Relaxed surfaces of Nb9Zn9Ir26 (C2/m)

Miller indices refer to the conventional cell with roughly a = 9.6 Å, b = 5.5 Å, c = 24.4 Å, beta = 90.0°. A slab's termination, or an adsorbate's site, needn't be the most stable one. Unless it was free, the lattice is the bulk crystal's, which may come from another functional.

A (001) slab (26 Ir, 9 Nb and 9 Zn atoms), relaxed in RPBE:
44
Lattice="5.5788 0 0 -2.7685 4.8434 0 0 0 37.3579" pbc="T T F"
Zn -0.066 1.612 7.337
Zn -1.483 4.098 7.336
Zn 1.378 4.101 7.337
Zn 2.724 1.656 7.405
Ir 1.332 0.849 9.608
Ir 4.116 0.849 9.61
Ir 2.734 3.265 9.608
Nb -0.054 3.269 9.701
Nb 5.507 0.041 11.743
Ir 2.722 0.044 11.884
Ir 1.34 2.46 11.881
Ir 4.123 2.459 11.884
Ir -0.049 1.651 14.132
Ir -1.438 4.071 14.141
Ir 1.353 4.066 14.132
Nb 2.739 1.648 14.176
Nb -0.066 3.275 16.348
Ir 1.347 0.823 16.408
Ir 4.135 0.837 16.43
Ir 2.764 3.266 16.408
Nb 0 0 18.679
Ir 2.789 0 18.679
Ir -1.384 2.422 18.679
Zn 1.405 2.422 18.679
Ir 0.046 1.578 20.95
Ir -1.325 4.006 20.928
Ir 1.464 4.02 20.95
Nb 2.876 1.568 21.01
Ir 1.457 0.777 23.226
Ir 4.248 0.772 23.217
Nb 0.071 3.196 23.182
Ir 2.859 3.193 23.226
Ir -1.313 2.385 25.474
Ir 1.47 2.384 25.477
Ir 0.088 4.8 25.474
Nb -2.697 4.802 25.615
Ir 0.076 1.578 27.749
Nb 2.865 1.575 27.657
Ir -1.306 3.995 27.748
Ir 1.478 3.994 27.749
Zn 1.432 0.742 30.021
Zn 4.294 0.746 30.022
Zn 0.086 3.187 29.953
Zn 2.877 3.232 30.021

A (001) slab with H added as an adsorbate (1 H, 78 Ir, 27 Nb and 27 Zn atoms), relaxed in RPBE with the first 72 atoms held:
133
Lattice="-8.3473 4.8434 0 -0.0418 -9.6868 0 0 0 37.3579" pbc="T T F"
Zn -0.108 -8.075 6.087
Zn -4.243 -5.586 6.087
Zn -1.525 -5.589 6.086
Zn -2.877 -3.232 6.087
Zn -7.011 -0.742 6.087
Zn -4.294 -0.746 6.086
Zn -1.432 -0.742 6.087
Zn -5.645 1.612 6.087
Zn -7.062 4.098 6.086
Zn -5.665 -3.187 6.155
Zn -0.086 -3.187 6.155
Zn -2.855 1.656 6.155
Ir -2.886 -6.422 8.358
Ir -7.057 -3.994 8.358
Ir -4.273 -3.995 8.36
Ir -1.478 -3.994 8.358
Ir -5.655 -1.578 8.358
Ir -0.076 -1.578 8.358
Ir -7.042 0.849 8.36
Ir -4.246 0.849 8.358
Ir -1.463 0.849 8.36
Nb -0.096 -6.418 8.451
Nb -2.865 -1.575 8.451
Nb -5.633 3.269 8.451
Nb -2.882 -4.802 10.493
Nb -5.65 0.041 10.493
Nb -0.071 0.041 10.493
Ir -1.497 -7.228 10.634
Ir -5.667 -4.8 10.634
Ir -0.088 -4.8 10.634
Ir -7.049 -2.384 10.631
Ir -4.266 -2.385 10.634
Ir -1.47 -2.384 10.631
Ir -2.857 0.044 10.634
Ir -7.034 2.459 10.634
Ir -4.239 2.46 10.631
Ir -0.09 -8.036 12.882
Ir -4.267 -5.62 12.882
Ir -1.479 -5.616 12.891
Nb -5.65 -3.196 12.926
Ir -2.859 -3.193 12.882
Nb -0.071 -3.196 12.926
Ir -7.036 -0.777 12.882
Ir -4.248 -0.772 12.891
Ir -1.457 -0.777 12.882
Nb -2.839 1.648 12.926
Ir -5.627 1.651 12.882
Ir -7.016 4.071 12.891
Nb -0.108 -6.411 15.098
Nb -2.876 -1.568 15.098
Nb -5.645 3.275 15.098
Ir -2.857 -6.421 15.158
Ir -7.042 -4.02 15.158
Ir -4.254 -4.006 15.18
Ir -1.464 -4.02 15.158
Ir -5.625 -1.578 15.158
Ir -0.046 -1.578 15.158
Ir -7.022 0.837 15.18
Ir -4.232 0.823 15.158
Ir -1.443 0.837 15.18
Ir -1.426 -7.265 17.429
Ir -5.6 -4.843 17.429
Nb -2.81 -4.843 17.429
Ir -0.021 -4.843 17.429
Zn -6.984 -2.422 17.429
Ir -4.195 -2.422 17.429
Zn -1.405 -2.422 17.429
Nb -5.579 0 17.429
Ir -2.789 0 17.429
Nb 0 0 17.429
Ir -6.963 2.422 17.429
Zn -4.174 2.422 17.429
Ir -4.154 -5.669 19.703
Ir -1.365 -5.682 19.681
Ir -8.339 -3.267 19.701
Ir -2.76 -3.267 19.703
Ir -6.923 -0.826 19.701
Ir -4.133 -0.838 19.68
Ir -1.344 -0.825 19.702
Ir -5.53 1.577 19.702
Ir -6.902 4.004 19.68
Nb -5.508 -3.278 19.755
Nb -8.278 1.566 19.755
Nb -2.699 1.566 19.755
Nb -5.546 -6.491 21.925
Nb -2.738 -1.651 21.925
Nb -8.319 -1.647 21.925
Ir -2.76 -6.496 21.981
Ir -6.928 -4.067 21.977
Ir -4.139 -4.072 21.971
Ir -1.35 -4.067 21.981
Ir -5.528 -1.654 21.977
Ir -6.908 0.771 21.967
Ir -4.118 0.777 21.977
Ir -1.329 0.772 21.967
Ir -8.297 3.19 21.977
Ir -1.351 -7.304 24.232
Ir -5.529 -4.889 24.232
Ir -6.911 -2.464 24.233
Ir -4.12 -2.46 24.232
Ir -1.336 -2.461 24.233
Ir -8.298 -0.046 24.232
Ir -2.719 -0.041 24.232
Ir -6.892 2.381 24.232
Ir -4.105 2.382 24.233
Nb -5.504 -0.043 24.342
Nb -8.272 4.8 24.342
Nb -2.735 -4.887 24.368
Nb -2.753 -8.111 26.409
Nb -5.519 -3.272 26.409
Nb -8.292 1.572 26.409
Ir -4.14 -5.695 26.517
Ir -1.343 -5.695 26.515
Ir -8.303 -3.278 26.488
Ir -2.731 -3.266 26.517
Ir -6.895 -0.852 26.488
Ir -4.117 -0.84 26.487
Ir -1.323 -0.84 26.488
Ir -5.506 1.566 26.488
Ir -6.893 3.991 26.487
Zn -2.74 -6.496 28.737
Zn -4.125 -4.081 28.739
Zn -1.341 -4.085 28.737
Zn -8.219 -1.705 28.66
Zn -2.719 -1.566 28.661
Zn -5.568 3.138 28.661
Zn -1.298 -8.927 28.781
Zn -6.953 -4.135 28.78
Zn -5.481 -1.599 28.78
Zn -6.861 0.713 28.781
Zn -4.169 0.757 28.781
Zn -8.304 3.244 28.781
H -2.735 -4.887 29.773

A (001) slab with H added as an adsorbate (1 H, 78 Ir, 27 Nb and 27 Zn atoms), relaxed in RPBE with the first 72 atoms held:
133
Lattice="-8.3473 4.8434 0 -0.0418 -9.6868 0 0 0 37.3579" pbc="T T F"
Zn -0.108 -8.075 6.087
Zn -4.243 -5.586 6.087
Zn -1.525 -5.589 6.086
Zn -2.877 -3.232 6.087
Zn -7.011 -0.742 6.087
Zn -4.294 -0.746 6.086
Zn -1.432 -0.742 6.087
Zn -5.645 1.612 6.087
Zn -7.062 4.098 6.086
Zn -5.665 -3.187 6.155
Zn -0.086 -3.187 6.155
Zn -2.855 1.656 6.155
Ir -2.886 -6.422 8.358
Ir -7.057 -3.994 8.358
Ir -4.273 -3.995 8.36
Ir -1.478 -3.994 8.358
Ir -5.655 -1.578 8.358
Ir -0.076 -1.578 8.358
Ir -7.042 0.849 8.36
Ir -4.246 0.849 8.358
Ir -1.463 0.849 8.36
Nb -0.096 -6.418 8.451
Nb -2.865 -1.575 8.451
Nb -5.633 3.269 8.451
Nb -2.882 -4.802 10.493
Nb -5.65 0.041 10.493
Nb -0.071 0.041 10.493
Ir -1.497 -7.228 10.634
Ir -5.667 -4.8 10.634
Ir -0.088 -4.8 10.634
Ir -7.049 -2.384 10.631
Ir -4.266 -2.385 10.634
Ir -1.47 -2.384 10.631
Ir -2.857 0.044 10.634
Ir -7.034 2.459 10.634
Ir -4.239 2.46 10.631
Ir -0.09 -8.036 12.882
Ir -4.267 -5.62 12.882
Ir -1.479 -5.616 12.891
Nb -5.65 -3.196 12.926
Ir -2.859 -3.193 12.882
Nb -0.071 -3.196 12.926
Ir -7.036 -0.777 12.882
Ir -4.248 -0.772 12.891
Ir -1.457 -0.777 12.882
Nb -2.839 1.648 12.926
Ir -5.627 1.651 12.882
Ir -7.016 4.071 12.891
Nb -0.108 -6.411 15.098
Nb -2.876 -1.568 15.098
Nb -5.645 3.275 15.098
Ir -2.857 -6.421 15.158
Ir -7.042 -4.02 15.158
Ir -4.254 -4.006 15.18
Ir -1.464 -4.02 15.158
Ir -5.625 -1.578 15.158
Ir -0.046 -1.578 15.158
Ir -7.022 0.837 15.18
Ir -4.232 0.823 15.158
Ir -1.443 0.837 15.18
Ir -1.426 -7.265 17.429
Ir -5.6 -4.843 17.429
Nb -2.81 -4.843 17.429
Ir -0.021 -4.843 17.429
Zn -6.984 -2.422 17.429
Ir -4.195 -2.422 17.429
Zn -1.405 -2.422 17.429
Nb -5.579 0 17.429
Ir -2.789 0 17.429
Nb 0 0 17.429
Ir -6.963 2.422 17.429
Zn -4.174 2.422 17.429
Ir -4.153 -5.669 19.701
Ir -1.366 -5.682 19.679
Ir -8.34 -3.267 19.701
Ir -2.76 -3.267 19.701
Ir -6.923 -0.826 19.701
Ir -4.134 -0.837 19.679
Ir -1.344 -0.824 19.701
Ir -5.528 1.576 19.701
Ir -6.902 4.005 19.679
Nb -5.509 -3.277 19.755
Nb -8.278 1.566 19.755
Nb -2.699 1.566 19.758
Nb -8.318 -1.649 21.931
Nb -2.738 -1.647 21.931
Nb -5.505 3.194 21.931
Ir -2.76 -6.497 21.983
Ir -6.928 -4.066 21.976
Ir -4.141 -4.072 21.966
Ir -1.349 -4.067 21.977
Ir -5.528 -1.654 21.977
Ir -6.908 0.772 21.966
Ir -4.118 0.777 21.983
Ir -1.33 0.772 21.972
Ir -8.297 3.189 21.976
Ir -1.359 -7.308 24.242
Ir -5.528 -4.891 24.226
Ir -6.918 -2.462 24.226
Ir -4.119 -2.458 24.226
Ir -1.337 -2.459 24.226
Ir -8.299 -0.048 24.226
Ir -2.719 -0.037 24.242
Ir -6.886 2.383 24.226
Ir -4.097 2.378 24.243
Nb -2.736 -4.887 24.351
Nb -5.505 -0.043 24.351
Nb -8.273 4.8 24.351
Nb -5.521 -3.271 26.395
Nb -8.289 1.572 26.395
Ir -4.142 -5.691 26.496
Ir -1.341 -5.691 26.494
Ir -8.305 -3.266 26.495
Ir -2.731 -3.27 26.492
Ir -4.114 -0.855 26.494
Ir -1.328 -0.856 26.495
Ir -6.905 -0.85 26.492
Ir -5.504 1.577 26.496
Nb -2.711 1.573 26.462
Ir -6.884 3.994 26.492
H -2.71 1.572 28.64
Zn -2.738 -6.184 28.728
Zn -8.302 -1.659 28.679
Zn -2.721 -1.655 28.679
Zn -4.379 0.603 28.728
Zn -1.045 0.606 28.727
Zn -5.488 3.184 28.679
Zn -6.875 -4.111 28.788
Zn -4.12 -4.026 28.789
Zn -1.346 -4.03 28.788
Zn -5.558 -1.675 28.788
Zn -6.938 0.731 28.789
Zn -8.232 3.166 28.788

A (001) slab with H added as an adsorbate (1 H, 78 Ir, 27 Nb and 27 Zn atoms), relaxed in RPBE with the first 72 atoms held:
133
Lattice="-8.3473 4.8434 0 -0.0418 -9.6868 0 0 0 37.3579" pbc="T T F"
Zn -0.108 -8.075 6.087
Zn -4.243 -5.586 6.087
Zn -1.525 -5.589 6.086
Zn -2.877 -3.232 6.087
Zn -7.011 -0.742 6.087
Zn -4.294 -0.746 6.086
Zn -1.432 -0.742 6.087
Zn -5.645 1.612 6.087
Zn -7.062 4.098 6.086
Zn -5.665 -3.187 6.155
Zn -0.086 -3.187 6.155
Zn -2.855 1.656 6.155
Ir -2.886 -6.422 8.358
Ir -7.057 -3.994 8.358
Ir -4.273 -3.995 8.36
Ir -1.478 -3.994 8.358
Ir -5.655 -1.578 8.358
Ir -0.076 -1.578 8.358
Ir -7.042 0.849 8.36
Ir -4.246 0.849 8.358
Ir -1.463 0.849 8.36
Nb -0.096 -6.418 8.451
Nb -2.865 -1.575 8.451
Nb -5.633 3.269 8.451
Nb -2.882 -4.802 10.493
Nb -5.65 0.041 10.493
Nb -0.071 0.041 10.493
Ir -1.497 -7.228 10.634
Ir -5.667 -4.8 10.634
Ir -0.088 -4.8 10.634
Ir -7.049 -2.384 10.631
Ir -4.266 -2.385 10.634
Ir -1.47 -2.384 10.631
Ir -2.857 0.044 10.634
Ir -7.034 2.459 10.634
Ir -4.239 2.46 10.631
Ir -0.09 -8.036 12.882
Ir -4.267 -5.62 12.882
Ir -1.479 -5.616 12.891
Nb -5.65 -3.196 12.926
Ir -2.859 -3.193 12.882
Nb -0.071 -3.196 12.926
Ir -7.036 -0.777 12.882
Ir -4.248 -0.772 12.891
Ir -1.457 -0.777 12.882
Nb -2.839 1.648 12.926
Ir -5.627 1.651 12.882
Ir -7.016 4.071 12.891
Nb -0.108 -6.411 15.098
Nb -2.876 -1.568 15.098
Nb -5.645 3.275 15.098
Ir -2.857 -6.421 15.158
Ir -7.042 -4.02 15.158
Ir -4.254 -4.006 15.18
Ir -1.464 -4.02 15.158
Ir -5.625 -1.578 15.158
Ir -0.046 -1.578 15.158
Ir -7.022 0.837 15.18
Ir -4.232 0.823 15.158
Ir -1.443 0.837 15.18
Ir -1.426 -7.265 17.429
Ir -5.6 -4.843 17.429
Nb -2.81 -4.843 17.429
Ir -0.021 -4.843 17.429
Zn -6.984 -2.422 17.429
Ir -4.195 -2.422 17.429
Zn -1.405 -2.422 17.429
Nb -5.579 0 17.429
Ir -2.789 0 17.429
Nb 0 0 17.429
Ir -6.963 2.422 17.429
Zn -4.174 2.422 17.429
Ir -6.945 -5.68 19.679
Ir -4.155 -5.669 19.7
Ir -1.366 -5.682 19.678
Ir -8.341 -3.266 19.7
Ir -2.761 -3.267 19.7
Ir -6.924 -0.825 19.7
Ir -4.135 -0.839 19.679
Ir -1.346 -0.824 19.7
Ir -5.531 1.577 19.7
Nb -5.51 -3.277 19.76
Nb -8.279 1.567 19.76
Nb -2.701 1.567 19.76
Nb -8.317 -1.648 21.932
Nb -2.738 -1.649 21.928
Nb -5.506 3.195 21.928
Ir -2.761 -6.495 21.977
Ir -6.93 -4.067 21.977
Ir -4.14 -4.072 21.968
Ir -1.352 -4.066 21.977
Ir -5.529 -1.652 21.977
Ir -6.908 0.772 21.967
Ir -4.12 0.777 21.977
Ir -1.33 0.771 21.967
Ir -8.298 3.192 21.977
Ir -4.144 -7.304 24.225
Ir -1.35 -7.301 24.234
Ir -5.532 -4.885 24.224
Ir -6.92 -2.459 24.235
Ir -4.125 -2.46 24.224
Ir -1.335 -2.465 24.225
Ir -8.299 -0.048 24.234
Ir -2.718 -0.041 24.223
Ir -6.892 2.38 24.223
Nb -8.316 -4.884 24.362
Nb -2.736 -4.887 24.362
Nb -5.507 -0.043 24.362
Nb -2.74 -8.106 26.412
Nb -5.536 -3.262 26.413
Nb -8.29 1.558 26.412
Ir -4.156 -5.684 26.483
Ir -1.342 -5.696 26.53
Ir -8.311 -3.261 26.533
Ir -2.748 -3.258 26.483
Ir -6.913 -0.853 26.533
Ir -1.33 -0.869 26.483
Ir -4.098 -0.84 26.483
Ir -5.484 1.586 26.483
Ir -6.883 3.975 26.483
Zn -2.8 -6.45 28.739
Zn -6.935 -4.16 28.74
Zn -1.411 -4.055 28.739
Zn -8.298 -1.659 28.746
Zn -2.721 -1.656 28.711
Zn -5.451 -1.602 28.74
Zn -1.304 0.688 28.741
Zn -6.823 0.79 28.741
Zn -5.491 3.184 28.711
Zn -4.117 -4.085 28.777
Zn -4.12 0.756 28.778
Zn -8.28 3.201 28.778
H -8.343 -1.633 30.324
